Relaxed structures: Pnma LaInO3(100) on Ia-3 La2O3(110)

2 cells of LaInO3(100) on 1 of La2O3(110), with [01-1] along [1-1-1]; the film is strained by −1.0% and −2.6% in the plane and +1.8% along its normal. The learned potential PET-MAD placed the film on the substrate, for up to three pairs of terminations. DFT then relaxed up to 6 Å on each side of the interface, with the rest of the substrate held and the rest of the film rigid, and the same atoms of each slab alone.

The interface (28 In, 68 La and 144 O atoms), relaxed in r2SCAN+rVV10:
240
Lattice="9.8162 0 0 -3.2721 9.2548 0 0 0 53.76" pbc="T T F"
O 5.573 0.933 6.745
La 1.867 5.608 6.695
O 5.866 8.563 6.791
La 4.71 3.201 6.934
O 4.21 5.542 6.877
La -1.835 7.83 6.902
O -0.43 5.976 6.985
La 7.859 1.274 7.097
O 2.182 3.456 7.098
O 6.941 3.511 7.192
O -0.828 9.176 8.41
La 4.751 7.072 8.493
O 2.235 6.875 8.575
O -0.577 2.401 8.72
La -1.573 4.601 8.715
O 7.155 6.83 8.816
La 1.604 9.248 8.766
La 1.767 2.192 9.028
O 4.268 2.349 9.047
O 7.274 0.117 9.063
O 7.106 3.474 10.639
O 4.337 5.976 10.628
La -1.453 7.955 10.606
O -0.543 5.659 10.749
La 8.341 1.429 10.804
La 1.822 6.041 10.805
O 2.224 3.686 10.877
O 0.866 8.359 10.941
O 0.886 0.883 10.956
La 4.739 3.617 11.013
O 4.167 9.246 12.485
La 7.994 4.759 12.557
O -2.488 7.166 12.575
O 4.056 2.019 12.696
La 1.636 2.314 12.786
La 4.908 6.941 12.786
O -0.784 2.609 12.875
O 2.488 6.716 12.996
La 1.822 9.123 13.014
O 5.649 4.636 13.086
La 8.367 1.025 14.561
O 2.377 3.726 14.632
O -0.895 5.52 14.646
O 1.041 0.953 14.721
La 4.722 3.207 14.789
La -1.823 7.834 14.789
O 5.993 1.169 14.947
O 5.503 7.937 14.932
O 0.551 8.241 14.857
La 1.45 5.916 15.018
O 5.76 4.558 16.493
O 8.775 2.271 16.582
La 1.45 2.446 16.565
O 2.721 7.071 16.703
La 4.908 0 16.793
La -1.636 4.627 16.793
O 3.823 2.184 16.883
La 5.095 6.809 17.021
O -2.231 6.984 17.004
O 0.784 4.697 17.093
La 5.095 3.339 18.568
O 0.551 8.085 18.639
O 5.993 1.014 18.729
O 1.041 1.318 18.654
La 8.367 1.421 18.797
La 1.822 6.048 18.797
O 7.439 3.735 18.939
O 5.503 8.302 18.865
O 4.167 5.529 18.954
La -1.823 8.23 19.025
O 0.869 4.604 20.476
La 4.718 0.146 20.583
O 4.069 2.544 20.611
O 7.338 6.643 20.727
La 1.631 2.305 20.79
La 4.927 6.937 20.802
O 2.513 7.264 20.857
O 9.01 2.064 21.011
La -1.453 4.475 21.009
O -0.913 9.252 21.118
La 1.865 5.68 22.549
O 5.627 0.941 22.701
O 4.342 5.56 22.69
O 5.66 8.331 22.747
La 4.72 3.223 22.869
O 2.305 3.333 22.905
O 7.073 3.632 22.905
La -1.815 7.833 22.879
O -0.543 5.806 22.97
La 7.988 1.267 23.105
O -0.416 2.585 24.337
O 2.311 7.042 24.334
O 2.496 0.023 24.369
La 4.672 7.122 24.589
La -1.532 4.592 24.659
La 1.625 9.19 24.742
La 1.775 2.132 24.808
O 7.082 6.645 25.119
O 7.304 0.065 25.23
O 4.208 2.446 25.28
O 4.829 7.165 27.012
O 5.09 0.111 27.116
O 1.635 2.759 27.105
O -1.295 4.777 27.052
La 7.188 6.787 27.488
O 8.609 1.835 27.646
La 4.006 2.246 27.641
O 1.91 6.28 27.741
La 4.037 9.218 27.768
O 5.831 4.841 28.128
O 2.584 0.291 28.202
In 0.69 1.183 28.184
In 7.363 3.4 28.174
In 3.879 5.771 28.205
In 0.773 7.966 28.229
La 0.646 4.479 28.428
O 6.536 8.624 29.03
O 5.902 2.211 29.144
O 3.312 4.006 29.222
O -0.722 6.804 29.162
O 0.943 2.191 29.997
O 8.213 4.004 29.982
O 4.256 6.664 30.046
O 1.495 8.59 30.081
O 7.615 0.433 30.636
La 5.547 4.46 30.718
La -0.99 9.095 30.721
O 1.08 5.096 30.787
In 5.64 1.05 30.994
In 5.593 8.038 30.96
In 2.337 3.403 31.09
In -0.933 5.722 31.074
O 3.623 1.719 31.298
O 6.868 6.356 31.302
La 8.888 2.259 31.469
La 2.411 6.951 31.493
O 6.251 2.736 32.239
O -2.86 9.185 32.225
O 3.738 4.505 32.292
O -0.362 7.398 32.292
O 1.337 2.765 32.908
O -1.189 4.542 32.901
O 4.609 7.392 32.908
O 2.083 9.169 32.901
La 4.021 2.311 33.738
La 7.293 6.938 33.738
O 8.505 1.709 33.807
O 1.961 6.336 33.807
In 0.699 1.075 34.093
In 7.243 3.388 34.093
In 3.971 5.703 34.093
In 0.698 8.016 34.093
O 2.708 0.441 34.378
La 0.645 4.466 34.445
O 5.98 5.068 34.378
La 3.917 9.094 34.445
O 5.856 2.231 35.28
O 3.336 4.012 35.278
O -0.688 6.858 35.28
O 6.608 8.639 35.278
O 0.948 2.234 35.928
O 8.241 4.01 35.933
O 4.22 6.861 35.928
O 1.697 8.637 35.933
O 7.616 0.44 36.829
La 5.555 4.465 36.763
O 1.072 5.068 36.829
La -0.989 9.092 36.763
In 5.607 1.075 37.117
In 2.335 3.388 37.115
In -0.938 5.702 37.117
In 5.607 8.015 37.115
O 3.596 1.707 37.401
O 6.868 6.334 37.401
La 8.93 2.309 37.47
La 2.385 6.937 37.47
O 6.242 2.765 38.301
O 3.721 4.54 38.309
O -0.302 7.392 38.301
O -2.823 9.167 38.309
O 1.337 2.765 38.956
O -1.189 4.542 38.95
O 4.609 7.392 38.956
O 2.083 9.169 38.95
La 4.021 2.311 39.786
La 7.293 6.938 39.786
O 8.505 1.709 39.856
O 1.961 6.336 39.856
In 0.699 1.075 40.141
In 7.243 3.388 40.142
In 3.971 5.703 40.141
In 0.698 8.016 40.142
O 2.708 0.441 40.427
O 5.98 5.068 40.427
La 0.645 4.466 40.494
La 3.917 9.094 40.494
O 5.856 2.231 41.328
O 3.336 4.012 41.327
O -0.688 6.858 41.328
O 6.608 8.639 41.327
O 0.948 2.234 41.977
O 8.241 4.01 41.982
O 4.22 6.861 41.977
O 1.697 8.637 41.982
La 5.557 4.473 42.768
La -0.987 9.1 42.768
O 7.599 0.424 42.955
O 1.054 5.051 42.955
In 5.583 1.071 43.182
In 2.337 3.368 43.183
In -0.962 5.699 43.182
In 5.609 7.995 43.183
O 3.591 1.698 43.505
O 6.863 6.325 43.505
La 8.949 2.334 43.561
La 2.404 6.961 43.561
O 6.31 2.779 44.247
O 3.709 4.618 44.248
O -0.234 7.407 44.247
O -2.835 9.245 44.248
O 1.304 2.738 45.034
O -1.211 4.517 45.035
O 4.576 7.366 45.034
O 2.061 9.144 45.035
La 4.007 2.287 45.958
La 7.279 6.915 45.958
In 0.742 0.948 46.121
O 8.648 1.908 46.064
In 7.106 3.39 46.12
In 4.014 5.576 46.121
O 2.103 6.536 46.064
In 0.561 8.017 46.12
La 7.304 0.008 46.49
La 0.76 4.635 46.49
O 2.717 0.462 46.558
O 5.989 5.09 46.558
O 6.008 1.903 47.091
O 2.975 4.046 47.092
O -0.536 6.531 47.091
O 6.247 8.674 47.092

The strained slab of Pnma LaInO3(100) alone (28 In, 28 La and 84 O atoms), relaxed in r2SCAN+rVV10:
140
Lattice="9.8162 0 0 -3.2721 9.2548 0 0 0 33.6" pbc="T T F"
O 5.222 0.261 6.846
O 1.718 2.74 6.848
O -1.322 4.889 6.846
O 4.99 7.367 6.848
O 8.517 1.695 7.346
O 1.972 6.323 7.347
La 3.934 2.156 7.444
La 7.206 6.784 7.444
O 2.561 0.213 7.806
In 0.673 1.201 7.798
In 7.393 3.39 7.796
O 5.832 4.841 7.806
In 3.944 5.828 7.798
In 0.849 8.017 7.796
La 0.681 4.499 7.965
La 3.954 9.126 7.965
O 5.904 2.264 8.896
O 3.381 4.049 8.897
O -0.64 6.892 8.896
O 6.653 8.676 8.897
O 0.979 2.157 9.666
O 8.194 3.997 9.663
O 4.251 6.785 9.665
O 1.649 8.625 9.663
O 7.639 0.453 10.414
La 5.55 4.44 10.371
O 1.095 5.081 10.414
La -0.994 9.068 10.371
In 5.644 1.075 10.737
In 2.347 3.408 10.736
In -0.9 5.703 10.737
In 5.619 8.036 10.735
O 3.625 1.718 10.933
O 6.897 6.345 10.933
La 8.945 2.301 11.146
La 2.401 6.929 11.146
O 6.233 2.758 11.955
O 3.735 4.527 11.954
O -0.312 7.385 11.955
O -2.809 9.154 11.954
O 1.358 2.769 12.588
O -1.168 4.545 12.582
O 4.63 7.396 12.588
O 2.104 9.173 12.582
La 4.042 2.315 13.418
La 7.314 6.942 13.418
O 8.526 1.713 13.488
O 1.982 6.34 13.488
In 0.72 1.079 13.773
In 7.263 3.392 13.774
In 3.993 5.706 13.773
In 0.719 8.02 13.774
O 2.729 0.444 14.059
La 0.666 4.47 14.126
O 6.001 5.072 14.059
La 3.938 9.098 14.126
O 5.877 2.235 14.96
O 3.357 4.015 14.958
O -0.667 6.862 14.96
O 6.629 8.643 14.958
O 0.969 2.238 15.608
O 8.262 4.014 15.613
O 4.241 6.865 15.608
O 1.718 8.641 15.613
La 5.576 4.468 16.444
La -0.968 9.096 16.444
O 7.637 0.444 16.51
O 1.093 5.072 16.51
In 5.628 1.079 16.797
In 2.356 3.392 16.796
In -0.917 5.706 16.797
In 5.628 8.019 16.796
O 3.617 1.711 17.082
O 6.889 6.338 17.082
La 8.951 2.313 17.151
La 2.406 6.941 17.151
O 6.263 2.769 17.982
O 3.742 4.544 17.989
O -0.281 7.396 17.982
O -2.802 9.171 17.989
O 1.358 2.769 18.637
O -1.168 4.545 18.631
O 4.63 7.396 18.637
O 2.104 9.173 18.631
O 8.526 1.713 19.537
La 4.042 2.315 19.467
O 1.982 6.34 19.537
La 7.314 6.942 19.467
In 0.72 1.079 19.822
In 7.263 3.392 19.823
In 3.993 5.706 19.822
In 0.719 8.02 19.823
O 2.729 0.444 20.108
O 6.001 5.072 20.108
La 0.666 4.47 20.175
La 3.938 9.098 20.175
O 5.877 2.235 21.009
O 3.357 4.015 21.007
O -0.667 6.862 21.009
O 6.629 8.643 21.007
O 0.969 2.238 21.657
O 8.262 4.014 21.662
O 4.241 6.865 21.657
O 1.718 8.641 21.662
La 5.578 4.476 22.448
La -0.966 9.104 22.448
O 7.62 0.428 22.635
O 1.075 5.055 22.635
In 5.604 1.075 22.862
In 2.358 3.371 22.863
In -0.941 5.702 22.862
In 5.63 7.999 22.863
O 3.612 1.702 23.186
La 8.97 2.337 23.242
O 6.884 6.329 23.186
La 2.425 6.965 23.242
O 6.331 2.783 23.928
O 3.73 4.622 23.929
O -0.213 7.411 23.928
O -2.814 9.249 23.929
O 1.325 2.742 24.714
O -1.19 4.52 24.715
O 4.597 7.369 24.714
O 2.082 9.148 24.715
La 4.028 2.291 25.639
La 7.3 6.918 25.639
O 8.669 1.912 25.745
O 2.124 6.539 25.745
In 0.763 0.952 25.802
In 7.127 3.394 25.8
In 4.035 5.58 25.802
In 0.582 8.021 25.8
La 7.325 0.012 26.171
O 2.738 0.466 26.238
La 0.781 4.639 26.171
O 6.01 5.093 26.238
O 6.029 1.907 26.772
O 2.996 4.05 26.772
O -0.515 6.534 26.772
O 6.268 8.678 26.772

The interface (28 In, 68 La and 144 O atoms), relaxed in r2SCAN+rVV10:
240
Lattice="9.8162 0 0 -3.2721 9.2548 0 0 0 53.76" pbc="T T F"
La 4.711 0.272 6.716
O 4.1 2.507 6.727
O 0.89 4.561 6.659
La 1.665 2.4 6.947
O 7.115 6.402 6.859
La 4.948 6.988 6.92
O 2.652 7.501 6.939
La -1.365 4.477 7.106
O -0.659 2.122 7.197
O 2.568 0.045 7.271
La 1.816 5.771 8.436
O 4.325 5.663 8.643
O 5.628 8.332 8.602
O 5.627 0.937 8.689
La -1.796 7.83 8.726
La 4.753 3.272 8.823
O 7.13 3.611 8.918
O -0.551 5.779 8.919
La 8.031 1.32 9.033
O 2.262 3.368 8.967
O -0.788 9.168 10.517
O 2.236 6.903 10.582
La 4.723 7.082 10.614
O -0.532 2.456 10.74
La 4.898 0.006 10.82
La -1.616 4.638 10.82
O 7.094 6.813 10.87
La 1.826 2.185 11.031
O 4.312 2.358 11.03
O 7.343 0.053 11.113
O 7.095 3.458 12.642
La -1.45 7.966 12.571
O -0.551 5.642 12.732
O 4.314 5.945 12.657
La 8.367 1.421 12.8
La 1.822 6.048 12.8
O 2.231 3.675 12.868
O 0.895 8.362 12.943
O 0.895 0.901 12.957
La 4.722 3.602 13.028
O 4.167 9.246 14.503
La 7.994 4.759 14.575
O -2.488 7.166 14.593
O 4.056 2.019 14.714
La 1.636 2.314 14.804
La 4.908 6.941 14.804
O -0.784 2.609 14.893
O 2.488 6.716 15.014
La 1.822 9.123 15.032
O 5.649 4.636 15.104
La 8.367 1.025 16.579
O 2.377 3.726 16.65
O 1.041 0.953 16.739
O -0.895 5.52 16.665
La 4.722 3.207 16.807
La -1.823 7.834 16.807
O 0.551 8.241 16.875
O 5.993 1.169 16.965
La 1.45 5.916 17.036
O 5.503 7.937 16.95
O 5.76 4.558 18.511
O 8.775 2.271 18.6
La 1.45 2.446 18.583
O 2.721 7.071 18.721
La 4.908 0 18.811
La -1.636 4.627 18.811
O 3.823 2.184 18.901
La 5.095 6.809 19.039
O -2.231 6.984 19.022
O 0.784 4.697 19.111
La 5.097 3.343 20.589
O 0.521 8.037 20.625
O 5.996 1.011 20.728
O 1.061 1.317 20.682
La 8.364 1.415 20.779
La 1.838 6.024 20.821
O 7.455 3.746 20.936
O 5.491 8.31 20.884
O 4.194 5.555 21.004
La -1.86 8.229 21.01
La 4.692 0.094 22.548
O 3.976 2.498 22.525
O 1.001 4.554 22.582
O 7.251 6.686 22.756
La 1.631 2.273 22.877
La 4.841 6.906 22.908
O 2.465 7.232 22.897
O 9.078 2.013 22.988
La -1.441 4.51 23.048
O -0.916 9.247 23.132
O 5.678 0.875 24.499
O 7.061 3.442 24.541
O 4.187 5.407 24.482
La 1.796 5.608 24.597
La 4.782 3.183 24.69
O -0.505 5.961 24.719
La -1.76 7.785 24.698
La 7.828 1.238 24.807
O 5.732 8.296 25.234
O 2.238 3.211 25.299
O 4.864 3.019 27.138
O 1.34 5.639 27.077
O -1.685 7.718 27.129
O 7.775 1.053 27.183
La 2.497 3.541 27.6
La 5.77 8.22 27.585
O 1.221 8.69 27.732
O 7.807 4.111 27.774
O 0.62 0.915 28.163
In 8.937 2.428 28.23
In 5.821 4.598 28.152
O 3.909 5.499 28.219
In 2.419 7.025 28.183
In -0.736 9.246 28.196
La -0.698 5.907 28.279
La 5.761 1.255 28.405
O 3.146 1.74 29.235
O 0.609 3.57 29.211
O 6.409 6.383 29.19
O 3.857 8.208 29.198
O 5.522 3.585 29.999
O 1.563 6.406 30.007
O -1.04 8.251 30.022
O 8.125 1.771 30.053
La 0.924 1.308 30.734
O -1.136 5.33 30.744
La 4.211 5.932 30.704
O 5.392 0.688 30.805
In 7.396 0.053 31.096
In 4.131 2.374 31.098
In 0.857 4.692 31.078
In -2.414 6.988 31.059
O 2.872 4.065 31.349
O 6.14 8.678 31.344
La 7.362 3.484 31.501
La 0.803 8.081 31.509
O 2.741 1.24 32.302
O 0.243 3.007 32.293
O 6.03 5.848 32.282
O 3.518 7.62 32.291
O 7.66 1.208 32.941
O 5.143 2.997 32.934
O 1.116 5.836 32.941
O -1.401 7.624 32.934
La 2.439 3.456 33.771
O 7.773 4.056 33.84
La 5.711 8.084 33.771
O 1.229 8.684 33.84
In 2.497 0.06 34.126
In -0.775 2.372 34.126
In 5.769 4.687 34.126
In 2.497 7 34.126
O 0.492 0.69 34.412
O 3.764 5.318 34.412
La 5.825 1.293 34.478
La -0.719 5.92 34.478
O 3.126 1.752 35.313
O 0.607 3.535 35.311
O 6.398 6.38 35.313
O 3.879 8.162 35.311
O 8.031 1.752 35.961
O 5.516 3.538 35.966
O 1.487 6.38 35.961
O -1.029 8.166 35.966
La 0.919 1.292 36.796
La 4.192 5.919 36.796
O 5.401 0.691 36.862
O -1.144 5.318 36.862
In 7.405 0.06 37.148
In 4.133 2.373 37.15
In 0.861 4.687 37.148
In -2.411 7.001 37.15
O 2.866 4.058 37.435
O 6.139 8.686 37.435
La 7.349 3.456 37.503
La 0.804 8.084 37.503
O 2.751 1.211 38.335
O 0.237 2.996 38.342
O 6.023 5.839 38.335
O 3.509 7.623 38.342
O 7.66 1.208 38.99
O 5.143 2.997 38.983
O 1.116 5.836 38.99
O -1.401 7.624 38.983
La 2.439 3.456 39.819
La 5.711 8.084 39.819
O 7.773 4.056 39.889
O 1.229 8.684 39.889
In 2.497 0.06 40.175
In -0.775 2.372 40.174
In 5.769 4.687 40.175
In 2.497 7 40.174
O 0.492 0.69 40.46
La 5.825 1.293 40.527
O 3.764 5.318 40.46
La -0.719 5.92 40.527
O 3.126 1.752 41.362
O 0.607 3.535 41.36
O 6.398 6.38 41.362
O 3.879 8.162 41.36
O 8.031 1.752 42.01
O 5.516 3.538 42.015
O 1.487 6.38 42.01
O -1.029 8.166 42.015
La 0.913 1.288 42.801
La 4.185 5.915 42.801
O 5.41 0.712 42.988
O -1.134 5.34 42.988
In 7.425 0.065 43.216
In 4.128 2.397 43.215
In 0.881 4.692 43.216
In -2.416 7.025 43.215
O 2.873 4.066 43.538
O 6.145 8.694 43.538
La 7.332 3.43 43.594
La 0.788 8.058 43.594
O 2.76 1.142 44.28
O 0.159 2.982 44.282
O 6.032 5.769 44.28
O 3.432 7.609 44.282
O 7.674 1.248 45.067
O 5.159 3.026 45.068
O 1.13 5.875 45.067
O -1.385 7.654 45.068
La 2.456 3.478 45.991
La 5.729 8.105 45.991
O 7.633 3.856 46.097
O 1.088 8.483 46.097
In 2.45 0.188 46.153
In -0.642 2.375 46.155
In 5.722 4.816 46.153
In 2.63 7.002 46.155
La 5.704 1.129 46.523
La -0.84 5.756 46.523
O 0.475 0.674 46.591
O 3.747 5.302 46.591
O 3.486 1.719 47.124
O 0.454 3.864 47.125
O 6.758 6.346 47.124
O 3.726 8.492 47.125
